Relaxed surfaces of Ni3GaMn (Cmmm)

Miller indices refer to the conventional cell with roughly a = 3.8 Å, b = 18.8 Å, c = 3.3 Å. A slab's termination, or an adsorbate's site, needn't be the most stable one. Unless it was free, the lattice is the bulk crystal's, which may come from another functional.

A (131) slab (10 Ga, 10 Mn and 30 Ni atoms), relaxed in r2SCAN:
50
Lattice="5.0236 0 0 1.0702 9.9169 0 0 0 25.435" pbc="T T F"
Mn 4.899 3.324 7.142
Ni 2.434 3.178 7.319
Ga 1.328 1.017 7.499
Ni 3.849 1.129 7.707
Ni 1.201 8.96 8.182
Ni 3.707 8.958 8.158
Ga 4.959 6.872 8.443
Ni 2.468 6.842 8.623
Mn 1.27 4.661 8.945
Ni 3.79 4.69 8.934
Mn 2.647 2.429 9.499
Ni 5.176 2.427 9.457
Ni 1.444 0.245 9.944
Ga 3.955 0.166 9.957
Ni 1.31 7.991 10.411
Ni 3.842 7.993 10.404
Ga 2.624 5.925 10.894
Ni 5.136 5.87 10.856
Ni 1.444 3.691 11.319
Mn 3.962 3.682 11.295
Mn 0.261 1.497 11.79
Ni 2.77 1.472 11.807
Ga 2.641 9.13 12.219
Ni 5.157 9.199 12.256
Ni 1.441 7.061 12.718
Ni 3.953 7.061 12.718
Ni 2.749 4.923 13.179
Ga 5.266 4.992 13.216
Mn 1.552 2.708 13.645
Ni 4.066 2.733 13.628
Ni 0.369 0.514 14.116
Mn 2.875 0.523 14.14
Ga 5.283 8.197 14.541
Ni 2.77 8.252 14.579
Ni 1.573 6.131 15.024
Ni 4.065 6.129 15.032
Ga 2.881 4.039 15.479
Ni 5.392 3.96 15.491
Mn 4.19 1.776 15.936
Ni 1.66 1.778 15.979
Ni 4.117 9.431 16.501
Mn 1.613 9.46 16.49
Ni 5.439 7.279 16.812
Ga 2.947 7.249 16.993
Ni 1.683 5.161 17.253
Ni 4.199 5.164 17.278
Ni 2.988 3.075 17.728
Ga 0.485 3.188 17.936
Ni 4.402 1.026 18.116
Mn 1.938 0.881 18.293
